Relaxed structures from a DFT study of these cases:
- C on O's site with added H near the interface of amorphous SiO2 on amorphous InGaZnO4 (model 2)
- C on O's site near the interface of amorphous SiO2 on amorphous InGaZnO4 (model 2)

They can include metastable forms and reference structures, such as a clean host or a free molecule. Learned potentials proposed many of the starting structures, and made any amorphous part.

A periodic cell (CGa20HIn20O149Si35Zn20, charge +3), relaxed in r2SCAN:
246
Lattice="11 0 0 0 11 0 0 0 26.7144" pbc="T T T"
In 10.976 9.012 0.02
In 8.429 5.859 0.136
O 3.492 9.013 0.134
Zn 9.022 1.145 0.229
O 6.997 1.494 0.18
Zn 10.743 3.511 0.568
O 7.225 3.996 0.571
O 6.678 6.934 0.755
Zn 5.872 0.201 0.922
O 6.734 9.494 0.913
O 9.721 10.511 0.977
Ga 2.534 10.471 1.081
Zn 2.651 7.517 1.209
O 9.696 7.75 1.227
Zn 2.373 2.493 1.71
O 3.925 6.198 1.722
O 4.221 0.013 1.769
O 9.599 2.411 1.848
O 1.438 9.126 1.815
O 1.056 4.044 1.978
O 9.098 5.309 2.111
O 1.616 0.796 2.153
In 8.453 9.181 2.208
Zn 10.702 6.568 2.335
Zn 10.573 0.644 2.417
In 7.883 3.423 2.55
In 5.697 6.635 2.591
O 1.455 6.792 3.005
O 3.442 3.229 3.095
In 2.792 5.18 3.167
O 6.617 1.961 3.333
O 7.448 7.611 3.446
Ga 4.572 10.203 3.415
O 8.946 10.732 3.519
O 6.743 5.041 3.642
Ga 1.661 8.557 3.619
In 10.988 3.475 3.652
O 3.56 8.69 3.735
Ga 8.484 5.97 3.814
O 6.357 10.131 3.796
Zn 4.844 2.324 4
Zn 1.931 0.765 4.214
O 0.168 1.556 4.277
Ga 7.389 0.61 4.353
O 9.145 4.044 4.378
O 10.018 6.791 4.418
O 3.869 0.56 4.457
O 4.416 6.178 4.477
O 0.961 9.936 4.65
Zn 10.096 -0.001 5.118
O 1.506 4.556 5.053
Zn 6.908 8.639 5.119
Ga 5.757 5.096 5.32
Ga 3.736 7.637 5.494
O 8.625 1.263 5.608
O 4.619 3.561 5.638
O 1.82 7.702 5.621
Ga 2.769 3.498 6.013
In 0.293 6.236 5.956
O 5.028 8.935 6.018
O 6.678 6.73 6.139
O 8.317 9.53 6.147
O 6.156 0.941 6.22
O 2.381 1.691 6.278
In 9.011 3.164 6.325
O 7.087 4.229 6.416
In 4.313 0.006 6.453
Ga 1.144 9.403 6.488
O 10.949 10.852 6.926
O 9.637 5.242 7.002
Zn 7.814 0.343 7.226
Zn 6.096 2.686 7.174
O 3.979 6.624 7.169
Ga 0.864 1.376 7.347
Ga 7.838 5.808 7.253
O 2.715 9.871 7.31
O 10.828 2.877 7.378
Zn 5.6 7.694 7.513
O 10.979 8.322 7.611
Ga 9.181 8.882 7.585
O 2.721 3.952 7.807
O 8.008 2.224 8.106
Ga 2.935 5.71 8.316
O 1.095 6.059 8.328
O 8.499 7.333 8.318
Zn 10.961 4.464 8.407
O 4.496 0.611 8.563
Zn 3.292 2.321 8.729
O 8.396 10.127 8.802
O 5.403 3.153 8.935
O 1.62 1.248 9.038
O 7.08 5.459 9.014
O 5.447 8.684 9.087
In 3.628 9.738 9.174
Ga 0.665 7.724 9.312
Ga 8.63 2.717 9.731
Ga 5.615 4.737 9.817
Ga 8.671 6.2 9.808
O 2.502 7.95 9.819
O 9.469 4.441 9.962
O 3.857 5.522 9.991
Zn 9.778 10.738 10.048
O 10.014 1.616 10.205
In 7.048 9.145 10.248
In 5.371 1.466 10.315
O 0.095 9.32 10.416
Ga 0.795 2.021 10.463
O 10.492 6.821 10.555
O 3.605 2.498 10.708
O 1.238 3.815 10.747
O 7.379 2.223 11.068
O 7.933 7.324 11.096
O 3.468 10.552 11.095
Zn 10.941 5.058 11.314
Ga 3.53 7.187 11.266
O 6.045 10.736 11.336
Ga 3.029 4.116 11.356
O 8.637 9.973 11.582
O 5.857 4.88 11.657
In 1.582 10 11.689
O 5.226 7.893 11.875
O 0.971 1.026 11.996
In 9.693 8.234 12.088
O 2.706 5.804 12.306
In 7.564 0.53 12.534
Zn 6.924 3.539 12.511
O 2.724 8.363 12.575
In 6.705 6.556 12.662
In 4.497 9.732 12.759
O 3.332 3.418 13.11
O 8.161 4.898 13.246
O 10.695 5.876 13.192
O 10.34 3.326 13.291
Zn 1.411 7.063 13.423
O 0.313 8.925 13.424
In 2.057 1.809 13.51
O 6.248 2.079 13.514
H 9.879 2.48 13.483
O 8.285 7.718 13.698
Si 9.679 4.746 13.802
O 2.362 10.676 13.844
O 8.962 0.881 13.969
In 3.559 5.102 14.217
O 5.735 10.699 14.184
O 5.402 6.196 14.384
Si 1.121 9.873 14.549
Si 5.693 1.222 14.771
O 0.131 0 15.116
Si 9.522 0.059 15.228
O 2.252 6.472 15.171
O 4.189 1.613 15.254
O 1.81 2.767 15.282
Si 8.279 8.116 15.269
O 8.923 9.572 15.433
O 4.162 8.204 15.601
O 8.759 3.336 15.73
C 9.365 4.453 15.715
Si 5.419 7.184 15.706
O 1.603 8.929 15.747
O 6.747 8.064 15.78
O 6.693 1.585 16.035
Si 3.163 2.566 16.099
Si 2.663 7.774 16.1
O 3.945 4.059 16.193
O 9.073 7.015 16.171
O 9.197 0.901 16.581
Si 8.08 2.019 16.702
O 5.222 6.205 16.973
Si 9.283 5.778 17.192
Si 4.657 4.793 17.511
O 2.904 2.014 17.551
O 2.689 7.562 17.675
O 5.846 3.857 18.028
O 7.996 5.267 18.008
O 8.059 2.615 18.169
O 10.463 6.108 18.21
O 0.61 0.815 18.4
Si 7.313 3.955 18.703
O 3.577 4.941 18.664
Si 1.87 1.806 18.771
O 1.286 3.23 19.258
Si 2.565 7.957 19.251
O 9.8 9.777 19.271
O 2.977 9.488 19.512
Si 10.773 0.062 19.591
O 1.063 7.573 19.677
Si 10.818 6.564 19.767
O 2.83 1.123 19.873
O 3.548 7.062 20.148
Si 3.734 5.471 20.212
O 7.379 3.963 20.287
O 9.844 1.148 20.37
O 9.64 7.436 20.456
Si 2.52 10.676 20.53
O 0.112 5.187 20.567
Si 9.227 9 20.633
O 0.921 10.55 20.621
Si 1.204 3.985 20.697
O 5.213 5.245 20.731
O 7.637 9.052 20.977
O 2.624 4.683 21.059
Si 6.415 4.502 21.491
Si 9.32 0.6 21.818
O 0.921 2.836 21.789
O 9.774 9.993 21.844
O 7.698 0.548 21.886
O 3.154 10.656 21.981
Si 7.162 10.025 22.225
O 5.795 3.253 22.289
O 5.571 9.882 22.3
O 7.203 5.551 22.381
O 9.975 1.51 22.971
Si 4.355 10.636 23.041
Si 0.403 2.249 23.201
O 9.544 5.01 23.421
O 8.777 7.442 23.391
O 4.902 1.084 23.497
Si 8.207 5.931 23.59
Si 5.281 2.633 23.672
O 7.774 9.764 23.71
O 1.344 1.213 24.038
O 3.914 3.353 24.219
O 0.406 3.477 24.231
O 0.899 5.997 24.272
O 3.799 9.88 24.345
Si 8.82 8.719 24.388
Si 10.723 4.899 24.497
O 6.444 2.886 24.785
O 3.187 7.308 24.804
O 10.264 9.23 24.822
O 7.539 5.699 25.009
Si 3.958 8.634 25.348
Si 2.014 6.35 25.389
O 5.546 8.33 25.43
Si 1.185 1.242 25.662
Si 3.433 3.515 25.748
O 8.122 8.256 25.808
O 2.696 4.938 25.944
O 10.211 4.915 26.058
O 10.77 1.814 26.213
O 2.366 2.329 26.279
O 1.503 10.777 26.264
Si 6.358 2.955 26.403
Si 6.687 8.268 26.54
O 1.266 7.134 26.596
O 4.738 3.186 26.71

A periodic cell (CGa20HIn20O149Si35Zn20, charge +1), relaxed in r2SCAN:
246
Lattice="11 0 0 0 11 0 0 0 26.7144" pbc="T T T"
In 10.985 9.002 0.043
In 8.431 5.839 0.147
O 3.494 9.004 0.138
Zn 9.028 1.13 0.233
O 6.996 1.472 0.158
Zn 10.73 3.494 0.6
O 7.232 3.974 0.568
O 6.685 6.925 0.765
O 6.752 9.488 0.919
Zn 5.891 0.2 0.962
O 9.732 10.5 0.986
Ga 2.541 10.468 1.091
Zn 2.658 7.505 1.225
O 9.705 7.739 1.248
Zn 2.365 2.495 1.718
O 3.946 6.188 1.721
O 9.566 2.379 1.814
O 1.441 9.125 1.818
O 4.231 10.998 1.779
O 1.041 4.026 2.002
O 9.096 5.293 2.118
O 1.628 0.793 2.153
In 8.463 9.173 2.234
Zn 10.571 0.658 2.432
Zn 10.703 6.549 2.366
In 7.889 3.401 2.565
In 5.71 6.622 2.611
O 3.492 3.241 3.038
O 1.481 6.787 2.967
In 2.816 5.178 3.186
O 6.615 1.932 3.327
Ga 4.582 10.189 3.429
O 7.468 7.59 3.462
O 8.949 10.73 3.53
Ga 1.673 8.541 3.632
In 0.033 3.511 3.738
O 6.75 5.022 3.655
O 3.575 8.672 3.718
Ga 8.495 5.941 3.841
O 6.371 10.113 3.788
Zn 4.84 2.313 4.007
Zn 1.936 0.76 4.235
O 0.165 1.554 4.252
Ga 7.382 0.6 4.386
O 9.14 4.019 4.384
O 10.055 6.734 4.428
O 3.881 0.546 4.469
O 4.432 6.171 4.477
O 0.967 9.936 4.643
O 1.531 4.565 5.058
Zn 6.911 8.619 5.133
Zn 10.1 10.997 5.128
Ga 5.758 5.076 5.34
Ga 3.744 7.625 5.503
O 8.637 1.262 5.618
O 4.612 3.548 5.621
O 1.835 7.7 5.585
Ga 2.773 3.501 6.042
O 5.04 8.921 6.009
In 0.281 6.27 6.059
O 8.327 9.512 6.137
O 6.176 0.917 6.216
O 2.37 1.688 6.246
O 6.684 6.705 6.153
In 9.015 3.165 6.354
O 7.071 4.203 6.437
Ga 1.146 9.399 6.485
In 4.324 10.989 6.478
O 10.964 10.849 6.925
O 9.607 5.228 7.037
Zn 7.842 0.332 7.248
Zn 6.119 2.648 7.22
O 3.988 6.602 7.158
O 10.868 2.898 7.339
Ga 7.814 5.781 7.304
O 2.724 9.838 7.308
Ga 0.875 1.377 7.354
Zn 5.602 7.676 7.526
O 10.962 8.26 7.531
Ga 9.17 8.85 7.586
O 2.754 3.958 7.822
O 8.032 2.212 8.108
Ga 2.939 5.732 8.349
O 1.085 6.044 8.27
O 8.462 7.329 8.355
Zn 10.968 4.431 8.477
O 4.499 0.578 8.572
Zn 3.329 2.327 8.749
O 8.424 10.117 8.794
O 1.646 1.269 9.024
O 5.405 3.098 8.967
O 7.081 5.418 9.056
O 5.479 8.688 9.079
In 3.628 9.694 9.191
Ga 0.672 7.711 9.309
O 2.56 7.828 9.741
Ga 8.638 2.68 9.754
Ga 8.687 6.178 9.848
Ga 5.62 4.678 9.866
O 9.479 4.407 9.959
O 3.861 5.469 10.002
Zn 9.838 10.678 10.049
O 10.042 1.58 10.184
O 0.271 9.374 10.223
In 7.1 9.093 10.251
In 5.343 1.403 10.381
Ga 0.819 2.021 10.463
O 10.491 6.815 10.546
O 3.581 2.465 10.732
O 1.225 3.838 10.69
O 7.384 2.186 11.061
O 7.912 7.273 11.138
O 3.493 10.532 11.107
Ga 3.518 7.148 11.271
O 6.098 10.667 11.349
Ga 3.018 4.105 11.359
Zn 10.867 4.979 11.423
O 8.732 9.882 11.579
O 5.79 4.805 11.704
In 1.571 10.008 11.7
O 5.203 7.839 11.884
O 0.997 1.046 12.004
In 9.641 8.081 12.247
O 2.671 5.785 12.313
In 7.632 0.486 12.508
O 2.694 8.346 12.539
Zn 6.953 3.501 12.551
In 6.668 6.5 12.699
In 4.513 9.685 12.775
O 8.17 4.939 13.049
O 3.34 3.419 13.109
O 10.395 3.604 13.177
O 10.577 6.106 13.199
H 9.999 2.72 13.31
O 6.22 1.997 13.447
Zn 1.391 7.066 13.417
O 0.301 8.978 13.392
In 2.13 1.776 13.522
O 8.192 7.712 13.805
O 9.053 0.984 13.85
Si 9.596 4.916 13.885
O 2.362 10.653 13.859
In 3.546 5.099 14.229
O 5.714 10.652 14.212
O 5.374 6.215 14.426
Si 1.091 9.882 14.553
Si 5.713 1.191 14.764
O 0.117 0.007 15.128
Si 9.508 0.185 15.173
O 4.199 1.605 15.238
O 2.229 6.47 15.164
O 1.83 2.738 15.284
O 8.777 9.744 15.327
Si 8.227 8.23 15.352
O 8.442 3.541 15.623
O 4.115 8.223 15.606
C 9.282 4.697 15.664
Si 5.387 7.217 15.738
O 1.552 8.916 15.744
O 6.69 8.119 15.863
O 6.708 1.573 15.999
Si 3.181 2.552 16.098
Si 2.621 7.77 16.094
O 3.942 4.054 16.205
O 9.113 7.34 16.365
O 9.225 1.082 16.477
Si 8.101 2.229 16.549
O 5.15 6.242 17.003
Si 9.243 5.865 17.088
Si 4.651 4.801 17.516
O 2.926 1.992 17.554
O 2.645 7.556 17.671
O 5.854 3.901 18.033
O 7.983 5.391 18.026
O 8.087 2.701 18.088
O 10.437 6.109 18.178
O 0.624 0.801 18.406
Si 7.357 4.03 18.642
O 3.568 4.917 18.679
Si 1.884 1.796 18.765
Si 2.53 7.938 19.245
O 1.3 3.213 19.26
O 9.804 9.777 19.278
O 2.947 9.472 19.512
Si 10.773 0.064 19.59
Si 10.778 6.544 19.707
O 1.039 7.554 19.691
O 2.835 1.108 19.879
O 3.533 7.056 20.137
O 7.379 3.994 20.245
Si 3.721 5.465 20.214
O 9.843 1.143 20.379
O 0.086 5.176 20.541
O 9.628 7.426 20.453
Si 2.511 10.664 20.529
Si 9.229 8.986 20.625
O 0.913 10.561 20.642
Si 1.185 3.989 20.681
O 5.188 5.25 20.773
O 7.638 9.048 20.982
O 2.6 4.691 21.066
Si 6.427 4.496 21.458
Si 9.326 0.588 21.822
O 0.907 2.842 21.786
O 7.705 0.54 21.912
O 9.768 9.978 21.85
O 3.161 10.629 21.979
Si 7.175 10.013 22.234
O 5.824 3.236 22.268
O 5.583 9.873 22.316
O 7.21 5.528 22.384
O 9.983 1.495 22.98
Si 4.36 10.629 23.039
Si 0.409 2.245 23.196
O 9.55 4.989 23.434
O 8.784 7.42 23.402
O 4.897 1.085 23.482
Si 8.21 5.908 23.591
Si 5.298 2.631 23.651
O 7.783 9.742 23.722
O 1.355 1.208 24.031
O 3.933 3.358 24.204
O 0.419 3.468 24.235
O 0.903 5.988 24.28
Si 8.83 8.697 24.398
O 3.815 9.879 24.352
Si 10.731 4.885 24.508
O 6.458 2.874 24.771
O 3.195 7.309 24.799
O 10.274 9.204 24.837
O 7.545 5.682 25.015
Si 2.025 6.347 25.388
O 5.554 8.322 25.443
Si 3.966 8.631 25.356
Si 1.197 1.239 25.658
Si 3.447 3.51 25.735
O 8.13 8.236 25.816
O 2.716 4.936 25.933
O 10.22 4.9 26.069
O 10.783 1.805 26.21
O 2.378 2.329 26.263
O 1.522 10.776 26.261
Si 6.369 2.938 26.391
O 1.281 7.129 26.596
Si 6.697 8.26 26.553
O 4.752 3.177 26.691

A periodic cell (CGa20HIn20O149Si35Zn20, charge +3), relaxed in HSE06:
246
Lattice="11 0 0 0 11 0 0 0 26.7144" pbc="T T T"
In 10.983 8.989 0.002
In 8.388 5.778 0.108
O 3.481 9.012 0.084
Zn 9.009 1.118 0.202
O 6.96 1.45 0.151
Zn 10.725 3.485 0.595
O 7.2 3.948 0.579
O 6.675 6.889 0.742
Zn 5.851 0.124 0.861
O 6.755 9.442 0.906
O 9.732 10.488 0.945
Ga 2.535 10.459 1.077
Zn 2.681 7.516 1.197
O 9.739 7.745 1.232
Zn 2.372 2.496 1.738
O 9.553 2.361 1.803
O 3.951 6.209 1.756
O 1.473 9.105 1.821
O 4.23 10.955 1.769
O 1.027 4.017 2.021
O 9.076 5.294 2.085
O 1.635 0.784 2.152
In 8.491 9.146 2.173
Zn 10.73 6.537 2.322
Zn 10.581 0.646 2.388
In 7.904 3.409 2.552
In 5.731 6.607 2.599
O 1.484 6.775 3.02
O 3.455 3.24 3.108
In 2.828 5.187 3.191
O 6.634 1.965 3.34
O 7.464 7.598 3.434
Ga 4.584 10.196 3.432
O 8.981 10.689 3.485
Ga 1.698 8.541 3.625
In 0.042 3.471 3.738
O 6.768 5.035 3.669
Ga 8.502 5.955 3.795
O 3.586 8.681 3.763
O 6.366 10.13 3.824
Zn 4.854 2.313 4.03
Zn 1.932 0.729 4.219
Ga 7.455 0.585 4.25
O 0.161 1.528 4.256
O 9.161 4.001 4.362
O 10.053 6.734 4.388
O 3.882 0.544 4.476
O 4.439 6.169 4.497
O 0.988 9.905 4.669
O 1.529 4.546 5.085
Zn 6.923 8.622 5.124
Zn 10.099 10.976 5.13
Ga 5.781 5.097 5.347
Ga 3.76 7.619 5.517
O 8.587 1.234 5.582
O 4.637 3.571 5.65
O 1.851 7.691 5.644
Ga 2.8 3.486 6.036
In 0.312 6.248 5.954
O 5.037 8.922 6.044
O 8.357 9.505 6.127
O 2.376 1.69 6.248
O 6.691 6.717 6.168
O 6.095 0.959 6.338
In 8.978 3.138 6.311
O 7.09 4.221 6.467
Ga 1.175 9.392 6.513
In 4.308 10.989 6.482
O 9.641 5.247 6.948
O 10.983 10.846 6.928
Zn 7.773 0.306 7.194
O 4.003 6.598 7.202
Ga 0.877 1.386 7.326
Zn 6.083 2.698 7.258
O 10.811 2.864 7.329
Ga 7.854 5.801 7.286
O 2.739 9.876 7.36
Zn 5.599 7.693 7.549
O 10.995 8.303 7.607
Ga 9.198 8.856 7.574
O 2.784 3.906 7.836
O 7.986 2.189 8.103
Ga 2.958 5.668 8.332
O 1.132 6.037 8.279
O 8.513 7.323 8.321
Zn 10.94 4.472 8.356
O 4.49 0.624 8.661
Zn 3.323 2.301 8.82
O 8.403 10.107 8.771
O 1.646 1.274 9.016
O 5.369 3.161 9.062
O 7.09 5.487 9.061
O 5.468 8.72 9.114
In 3.648 9.751 9.232
Ga 0.651 7.659 9.327
Ga 8.649 2.681 9.702
O 9.465 4.388 9.821
Ga 8.725 6.224 9.837
O 2.51 7.956 9.84
Ga 5.661 4.766 9.906
O 3.86 5.468 10.036
Zn 9.815 10.69 9.994
O 10.033 1.579 10.179
In 7.092 9.161 10.243
In 5.456 1.465 10.358
Ga 0.794 2.009 10.437
O 0.108 9.267 10.387
O 10.495 6.724 10.518
O 1.314 3.792 10.658
O 3.654 2.418 10.999
O 7.443 2.248 11.098
O 7.95 7.359 11.123
O 3.455 10.566 11.181
Zn 10.81 4.766 11.336
Ga 3.469 7.244 11.31
Ga 3.029 4.213 11.375
O 6.094 10.739 11.362
O 8.685 9.983 11.539
O 5.922 4.906 11.731
In 1.525 10.008 11.675
O 5.165 7.889 11.902
O 1.066 1.07 11.974
In 9.671 8.266 12.193
O 2.659 5.882 12.321
In 7.658 0.527 12.527
Zn 7.07 3.602 12.579
O 2.686 8.425 12.627
In 6.706 6.635 12.704
In 4.504 9.704 12.803
In 2.743 1.707 12.949
O 3.408 3.621 13.18
O 8.212 5.08 13.311
Si 9.846 5.198 13.358
O 0.33 9.341 13.375
O 6.353 2.075 13.512
O 10.472 6.732 13.459
Zn 1.352 7.254 13.504
O 8.045 7.958 13.775
O 2.51 10.833 13.905
O 8.842 0.602 14.127
In 3.605 5.336 14.196
O 5.691 10.708 14.187
O 5.428 6.349 14.454
Si 1.189 10.12 14.55
Si 5.769 1.218 14.753
O 10.244 4.588 14.948
O 1.825 2.538 14.995
O 4.258 1.71 15.159
O 2.277 6.602 15.181
O 0.179 0.167 15.259
H 1.115 1.951 15.309
Si 8.253 8.104 15.373
Si 9.555 10.944 15.375
O 4.188 8.311 15.704
O 1.646 9.066 15.677
O 9.165 9.396 15.657
O 8.807 3.204 15.782
Si 5.429 7.277 15.822
C 9.482 4.274 15.919
Si 3.158 2.554 15.974
O 6.76 8.129 16.027
O 6.687 1.53 16.059
O 8.944 6.835 16.127
Si 2.659 7.904 16.111
O 3.772 4.09 16.159
O 9.144 0.774 16.713
Si 8.08 1.946 16.723
O 5.118 6.2 16.987
Si 9.192 5.711 17.242
O 2.695 1.994 17.363
Si 4.558 4.779 17.484
O 2.591 7.641 17.673
O 5.747 3.812 17.94
O 7.898 5.212 18.04
O 7.97 2.564 18.177
O 10.357 6.111 18.247
O 0.545 0.818 18.394
Si 1.818 1.796 18.71
Si 7.195 3.889 18.675
O 3.526 4.911 18.677
O 1.275 3.214 19.243
Si 2.507 7.956 19.262
O 9.822 9.757 19.298
O 2.921 9.476 19.548
Si 10.742 0.074 19.61
O 2.86 1.105 19.722
O 1.027 7.524 19.704
Si 10.763 6.54 19.789
O 3.522 7.056 20.112
Si 3.685 5.468 20.214
O 7.23 3.885 20.255
O 9.786 1.142 20.372
O 9.62 7.43 20.501
Si 2.52 10.723 20.502
O 0.051 5.143 20.555
Si 9.224 8.996 20.649
O 0.923 10.656 20.644
Si 1.165 3.965 20.686
O 5.143 5.244 20.781
O 7.634 9.062 20.972
O 2.561 4.698 21.054
Si 6.346 4.459 21.491
Si 9.299 0.596 21.831
O 0.908 2.807 21.773
O 7.684 0.538 21.924
O 9.77 9.996 21.851
O 3.192 10.774 21.933
Si 7.157 10.01 22.232
O 5.734 3.214 22.295
O 5.567 9.874 22.285
O 7.202 5.473 22.357
O 9.968 1.505 22.971
Si 4.356 10.63 23.023
Si 0.399 2.235 23.195
O 9.54 4.989 23.425
O 8.732 7.399 23.369
O 4.918 1.041 23.563
Si 8.186 5.883 23.57
Si 5.26 2.602 23.691
O 7.77 9.724 23.71
O 1.335 1.201 24.037
O 3.887 3.312 24.224
O 0.408 3.467 24.214
O 0.89 5.976 24.285
O 3.768 9.809 24.267
Si 8.807 8.663 24.376
Si 10.716 4.877 24.501
O 6.424 2.884 24.788
O 3.199 7.263 24.791
O 10.255 9.151 24.81
O 7.514 5.654 24.985
Si 3.952 8.604 25.313
Si 2.018 6.325 25.386
O 5.542 8.322 25.427
Si 1.175 1.234 25.661
Si 3.417 3.489 25.751
O 8.117 8.197 25.795
O 2.698 4.918 25.946
O 10.197 4.885 26.057
O 10.763 1.806 26.198
O 2.349 2.317 26.285
O 1.494 10.772 26.265
Si 6.333 2.916 26.405
Si 6.687 8.222 26.53
O 1.29 7.121 26.592
O 4.719 3.156 26.709

A periodic cell (CGa20HIn20O149Si35Zn20, charge +3), relaxed in HSE06:
246
Lattice="11 0 0 0 11 0 0 0 26.7144" pbc="T T T"
In 10.995 8.994 0.015
O 6.96 1.443 0.137
In 8.361 5.762 0.076
O 3.497 9.031 0.091
Zn 9.012 1.124 0.187
Zn 10.711 3.499 0.595
O 7.205 3.941 0.564
O 6.662 6.883 0.729
Zn 5.852 0.122 0.861
O 6.767 9.443 0.906
O 9.737 10.5 0.938
Ga 2.537 10.483 1.071
Zn 2.69 7.534 1.205
O 9.754 7.766 1.253
Zn 2.361 2.526 1.721
O 9.536 2.366 1.785
O 3.947 6.212 1.757
O 1.474 9.13 1.813
O 4.229 10.979 1.771
O 1.005 4.036 2.025
O 1.63 0.811 2.143
O 9.051 5.304 2.072
In 8.499 9.154 2.175
Zn 10.722 6.521 2.314
Zn 10.577 0.67 2.375
In 7.897 3.413 2.548
In 5.725 6.61 2.594
O 1.478 6.79 2.998
O 3.442 3.258 3.101
In 2.818 5.205 3.2
O 6.616 1.979 3.342
O 7.447 7.604 3.432
Ga 4.566 10.21 3.433
O 8.971 10.707 3.476
Ga 1.681 8.551 3.617
O 6.753 5.04 3.673
In 0.045 3.498 3.761
Ga 8.486 5.961 3.788
O 3.57 8.692 3.754
O 6.347 10.141 3.817
Zn 4.831 2.325 4.032
Ga 7.442 0.591 4.236
Zn 1.917 0.744 4.207
O 0.148 1.545 4.254
O 9.147 4.003 4.359
O 10.038 6.725 4.385
O 3.861 0.554 4.481
O 4.426 6.18 4.5
O 0.967 9.918 4.656
O 1.504 4.569 5.099
Zn 6.883 8.623 5.111
Zn 10.088 10.992 5.12
Ga 5.761 5.101 5.35
Ga 3.731 7.624 5.514
O 8.562 1.234 5.581
O 1.83 7.695 5.62
O 4.607 3.581 5.654
In 0.257 6.294 5.994
O 5.013 8.922 6.039
Ga 2.771 3.509 6.052
O 8.319 9.491 6.103
O 6.667 6.71 6.195
O 2.359 1.705 6.261
In 8.952 3.144 6.306
O 6.063 0.957 6.355
O 7.06 4.217 6.47
Ga 1.143 9.39 6.497
In 4.272 10.988 6.49
O 10.96 10.843 6.925
O 9.601 5.247 6.984
Zn 7.746 0.304 7.18
O 3.955 6.604 7.206
Ga 0.852 1.388 7.322
Zn 6.058 2.695 7.256
O 10.778 2.863 7.335
Ga 7.813 5.784 7.326
O 2.707 9.852 7.354
Zn 5.561 7.689 7.541
O 10.935 8.23 7.5
Ga 9.153 8.823 7.54
O 2.732 3.933 7.85
O 7.974 2.21 8.098
O 1.072 6.041 8.332
Zn 10.918 4.457 8.377
Ga 2.91 5.698 8.359
O 8.464 7.324 8.377
O 4.437 0.585 8.663
O 8.384 10.106 8.727
Zn 3.297 2.305 8.803
O 1.618 1.302 9.01
O 5.311 3.124 9.052
O 7.09 5.415 9.103
O 5.45 8.684 9.121
In 3.617 9.698 9.231
Ga 0.616 7.678 9.315
Ga 8.632 2.697 9.697
O 2.515 7.873 9.805
O 9.482 4.405 9.891
Ga 5.61 4.726 9.901
Ga 8.711 6.217 9.889
Zn 9.836 10.671 9.905
O 3.808 5.429 10.049
O 0.282 9.409 10.07
O 9.988 1.57 10.208
In 7.112 9.128 10.194
In 5.412 1.408 10.348
Ga 0.762 1.971 10.451
O 10.444 6.849 10.625
O 1.262 3.752 10.739
O 3.623 2.37 11.005
O 7.404 2.246 11.062
O 7.858 7.317 11.149
O 3.446 10.508 11.194
Ga 3.4 7.178 11.311
O 6.126 10.694 11.318
Ga 3.007 4.158 11.397
Zn 10.741 4.623 11.493
O 8.755 9.902 11.477
In 1.481 9.951 11.622
O 5.781 4.851 11.739
O 5.066 7.836 11.937
O 1.043 1.007 11.973
O 2.604 5.815 12.348
In 9.564 8.154 12.304
In 7.71 0.507 12.401
Zn 6.938 3.543 12.562
O 2.564 8.348 12.602
In 6.601 6.59 12.689
In 4.425 9.635 12.839
In 2.728 1.634 12.939
O 3.379 3.555 13.202
O 8.063 5.059 13.219
O 0.243 9.277 13.308
O 6.278 1.958 13.424
Si 9.685 5.072 13.507
Zn 1.284 7.119 13.496
O 10.392 6.575 13.614
O 7.977 7.925 13.794
O 2.489 10.733 13.871
O 8.864 0.607 14.011
In 3.58 5.279 14.205
O 5.637 10.608 14.208
O 5.38 6.33 14.466
Si 1.144 10.029 14.479
Si 5.743 1.135 14.708
O 1.808 2.471 15.006
O 4.241 1.641 15.148
O 0.179 0.119 15.178
O 2.237 6.52 15.204
H 1.128 1.853 15.332
O 8.707 3.176 15.317
C 9.47 4.194 15.31
Si 9.553 10.966 15.28
Si 8.186 8.143 15.385
O 1.541 8.963 15.611
O 9.068 9.462 15.618
O 4.104 8.298 15.675
Si 5.362 7.284 15.813
O 6.702 1.508 15.974
Si 3.161 2.51 15.962
O 6.694 8.132 16.034
O 3.797 4.043 16.133
Si 2.587 7.852 16.101
O 8.958 6.941 16.155
O 9.955 4.614 16.42
Si 8.12 2.022 16.514
O 9.209 0.877 16.576
O 5.027 6.231 16.988
Si 9.321 5.92 17.323
O 2.715 1.989 17.372
Si 4.581 4.759 17.447
O 2.501 7.67 17.675
O 5.867 3.893 17.823
O 8.111 2.738 17.925
O 8.022 5.345 18.061
O 10.437 6.397 18.328
O 0.558 0.846 18.406
Si 7.306 3.977 18.572
Si 1.834 1.82 18.72
O 3.58 4.807 18.669
O 1.302 3.241 19.252
Si 2.578 7.978 19.27
O 9.839 9.785 19.337
Si 10.765 0.103 19.628
O 3.003 9.497 19.552
O 2.878 1.13 19.732
Si 10.849 6.642 19.9
O 1.155 7.568 19.887
O 3.664 7.042 19.98
O 7.277 3.847 20.153
Si 3.752 5.453 20.17
O 9.815 1.179 20.39
Si 2.557 10.737 20.499
O 0.077 5.179 20.554
O 9.714 7.502 20.646
O 0.96 10.656 20.634
Si 1.201 4.01 20.686
O 5.2 5.207 20.748
Si 9.268 9.053 20.716
O 2.592 4.766 21.034
O 7.676 9.104 21.016
Si 6.42 4.417 21.423
O 0.953 2.862 21.785
Si 9.319 0.658 21.855
O 9.809 10.069 21.9
O 3.219 10.785 21.934
O 7.705 0.579 21.962
O 5.807 3.192 22.261
O 7.288 5.433 22.278
O 5.596 9.894 22.312
Si 7.185 10.047 22.271
O 9.98 1.594 22.978
Si 4.374 10.651 23.031
Si 0.428 2.288 23.201
O 9.583 5.012 23.417
O 8.713 7.409 23.363
Si 8.207 5.875 23.535
O 4.929 1.066 23.561
Si 5.297 2.622 23.666
O 7.798 9.749 23.747
O 1.344 1.226 24.027
O 3.928 3.348 24.195
O 0.457 3.507 24.236
O 0.908 6.015 24.287
O 3.778 9.841 24.278
Si 8.816 8.654 24.389
Si 10.742 4.91 24.509
O 6.455 2.887 24.772
O 3.217 7.291 24.788
O 10.27 9.123 24.821
O 7.509 5.628 24.936
Si 3.965 8.631 25.318
Si 2.042 6.35 25.385
O 5.557 8.349 25.423
Si 1.187 1.256 25.652
Si 3.438 3.507 25.721
O 8.126 8.166 25.803
O 2.724 4.938 25.925
O 10.2 4.912 26.057
O 10.773 1.824 26.191
O 2.364 2.342 26.263
O 1.509 10.795 26.255
Si 6.343 2.909 26.386
Si 6.692 8.225 26.531
O 1.311 7.134 26.595
O 4.732 3.16 26.683
